Trigonal Ta7Rh6 from first principles

The starting structure is a guess, made by putting other elements into another crystal's structure, and relaxing or resizing it with learned potentials.

The geometry is from r2SCAN (our DFT code, 500 eV cutoff) under symmetry constraints. Single-point runs followed with the hybrid HSE06 (our DFT code). Values from PBEsol (our DFT code) and the machine-learned potential PET-MAD-S 1.6 follow a separate relaxation.

Computing times, on virtual CPUs of a shared AMD EPYC server
Method | k-points | One run
r2SCAN (our DFT code) | 7×7×7 | 94 s on 1 CPU
r2SCAN (VASP) | 7×7×7 | not given
PBEsol (our DFT code) | 7×7×7 | 52 s on 1 CPU
MVS (VASP) | 7×7×7 | not given
r2SCAN+D3(BJ)-ATM+SOC (our DFT code) | 7×7×7 | 78 s on 4 CPUs
HSE06 (our DFT code) | 7×7×7 | 58 s on 16 CPUs
PET-MAD-S 1.6 | n/a | under 1 s on 1 CPU
One run is the wall time to compute the 13-atom cell from scratch, at fixed geometry with those k-points, plus any analysis of its bands, orbitals and charges, which differs between methods.

HSE06 tends to make a metal's bands too wide and its moments too large, so a GGA is often nearer to measurement. The density of states is a broadened average over interpolated bands, and can be 20% or more from the value at the Fermi level itself.

The crystal is trigonal, R-3m (No. 166, hexagonal axes), with a = 5.206 Å, c = 26.647 Å. Its sites are Rh 18h (0.3383, 0.1691, 0.0787); Ta 3a (0, 0, 0), 6c (0, 0, 0.1668), 6c (0, 0, 0.3471), 6c (0, 0, 0.4513).

Formation energy (eV/atom): r2SCAN gives −0.452, PBEsol gives −0.430, PET-MAD-S 1.6 gives −0.470
Volume per atom (Å³): r2SCAN gives 16.04, PBEsol gives 15.80, PET-MAD-S 1.6 gives 16.06
Bulk modulus (GPa): PBEsol gives 260, PET-MAD-S 1.6 gives 243
Density of states within 0.4 eV of E_F (states/eV per atom): r2SCAN gives 0.81, HSE06 gives 0.68, PBEsol gives 0.84
Shear modulus (GPa): PBEsol gives 120, PET-MAD-S 1.6 gives 112
Debye temperature from elasticity (K): PBEsol gives 372, PET-MAD-S 1.6 gives 360
Highest phonon at Γ (cm⁻¹): PBEsol gives 324, PET-MAD-S 1.6 gives 330

It has no band gap in r2SCAN, and the states at the Fermi level are mainly Ta d and Rh d. It has none in HSE06 either.

At 0 K, PBEsol finds no imaginary vibration at the zone centre.